Relaxed structures from a DFT study of a free-standing (001) film of 6 cation layers cut from polar orthorhombic (Pca21) Hf0.5Zr0.5O2; polar axis c, Hf and Zr in alternate planes, with 2 H2O taken up on each face and 1 × (H⁺ taken off on the positive face and H⁺ added on the negative face) per 26 Å² cell

They can include metastable forms, forms that only their symmetry keeps from distorting, and reference structures, such as a clean host or a free molecule. Many lattices were held, and may come from another functional. Learned potentials proposed many of the starting structures, and made any amorphous part.

A film (8 H, 6 Hf, 28 O and 6 Zr atoms), relaxed in r2SCAN+rVV10:
48
Lattice="5.0381 0 0 -0.0016 5.2489 0 0 0 31.3" pbc="T T F"
H 2.631 3.93 7.007
O 2.165 1.397 7.945
O 2.871 4.075 7.926
H 1.446 2.069 7.962
H 4.021 5.218 8.174
O 4.623 0.624 8.615
O 0.41 3.288 8.764
Zr 3.691 2.447 9.19
Hf 1.389 5.028 9.217
O 2.765 3.894 10.427
O 2.317 1.225 10.472
O 4.623 1.962 11.123
O 0.417 4.619 11.138
Hf 3.696 0.179 11.748
Zr 1.339 2.794 11.705
O 2.303 1.374 12.998
O 2.73 4.013 12.98
O 4.656 0.669 13.608
O 0.393 3.293 13.61
Zr 3.689 2.458 14.243
Hf 1.348 5.072 14.242
O 2.294 1.222 15.525
O 2.712 3.873 15.518
O 4.634 1.945 16.129
O 0.346 4.569 16.093
Hf 3.673 0.172 16.771
Zr 1.334 2.793 16.761
O 2.31 1.389 18.07
O 2.711 4.037 18.057
O 4.676 0.688 18.599
O 0.369 3.316 18.617
Zr 3.703 2.461 19.294
Hf 1.325 5.083 19.301
O 2.263 1.225 20.626
O 2.712 3.861 20.597
O 4.674 1.875 21.123
O 0.253 4.485 21.06
Hf 3.656 0.18 21.836
Zr 1.324 2.824 21.79
O 2.259 4.392 23.046
O 2.717 1.774 23.112
H 1.527 4.952 23.382
H 4.146 2.609 23.471
O 4.919 0.206 23.565
O 0.022 2.951 23.655
H 4.952 3.938 23.853
H 2.349 1.596 23.983
H 4.671 0.777 24.293

A film (8 H, 6 Hf, 28 O and 6 Zr atoms), relaxed in r2SCAN+rVV10:
48
Lattice="5.0381 0 0 -0.0016 5.2489 0 0 0 30.9" pbc="T T F"
H 2.627 3.925 6.985
O 2.161 1.39 7.922
H 1.442 2.062 7.939
O 2.866 4.069 7.905
H 4.018 5.213 8.151
O 4.62 0.619 8.59
O 0.406 3.282 8.742
Zr 3.687 2.441 9.167
Hf 1.384 5.023 9.195
O 2.314 1.22 10.448
O 2.762 3.889 10.405
O 4.619 1.956 11.102
O 0.413 4.614 11.116
Hf 3.692 0.174 11.726
Zr 1.335 2.789 11.682
O 2.299 1.368 12.973
O 2.725 4.007 12.957
O 4.651 0.662 13.589
O 0.39 3.287 13.59
Zr 3.684 2.452 14.221
Hf 1.345 5.067 14.22
O 2.291 1.219 15.496
O 2.709 3.869 15.493
O 4.628 1.94 16.114
O 0.346 4.566 16.079
Hf 3.667 0.165 16.748
Zr 1.33 2.786 16.74
O 2.303 1.375 18.03
O 2.712 4.02 18.026
O 4.662 0.673 18.597
O 0.373 3.302 18.618
Zr 3.692 2.449 19.272
Hf 1.328 5.071 19.275
O 2.279 1.226 20.556
O 2.726 3.882 20.56
O 4.663 1.884 21.14
O 0.325 4.528 21.102
Hf 3.642 0.164 21.76
Zr 1.334 2.8 21.806
O 2.367 1.345 23.048
O 2.773 3.966 23.057
H 4.404 3.048 23.512
O 0.328 3.07 23.645
O 4.748 0.339 23.727
H 0.345 1.074 23.825
H 0.16 4.695 23.839
H 2.674 1.618 23.915
H 2.474 4.282 23.912

A film (8 H, 6 Hf, 28 O and 6 Zr atoms), relaxed in r2SCAN+rVV10:
48
Lattice="5.0381 0 0 -0.0016 5.2489 0 0 0 30.9" pbc="T T F"
H 2.635 3.925 6.979
O 2.168 1.39 7.917
H 1.449 2.062 7.932
O 2.873 4.069 7.899
H 4.025 5.213 8.144
O 4.628 0.62 8.582
O 0.412 3.283 8.734
Zr 3.694 2.441 9.161
Hf 1.391 5.023 9.189
O 2.321 1.219 10.443
O 2.768 3.888 10.399
O 4.627 1.955 11.094
O 0.42 4.613 11.11
Hf 3.699 0.174 11.72
Zr 1.341 2.788 11.676
O 2.307 1.368 12.967
O 2.733 4.007 12.952
O 4.659 0.663 13.583
O 0.397 3.287 13.584
Zr 3.691 2.452 14.216
Hf 1.352 5.066 14.214
O 2.298 1.219 15.491
O 2.716 3.869 15.488
O 4.634 1.941 16.111
O 0.353 4.565 16.072
Hf 3.674 0.165 16.742
Zr 1.337 2.787 16.736
O 2.31 1.374 18.024
O 2.719 4.022 18.021
O 4.672 0.67 18.591
O 0.383 3.307 18.616
Zr 3.701 2.45 19.263
Hf 1.339 5.072 19.275
O 2.295 1.23 20.547
O 2.742 3.886 20.555
O 4.684 1.885 21.111
O 0.349 4.531 21.125
Hf 3.659 0.173 21.753
Zr 1.351 2.792 21.803
O 2.382 1.34 23.027
O 2.83 3.954 23.056
H 4.441 3.193 23.516
O 4.74 0.461 23.72
O 0.347 2.988 23.654
H 0.128 1.37 23.824
H 2.653 1.602 23.909
H 2.547 4.26 23.921
H 0.334 4.987 23.874
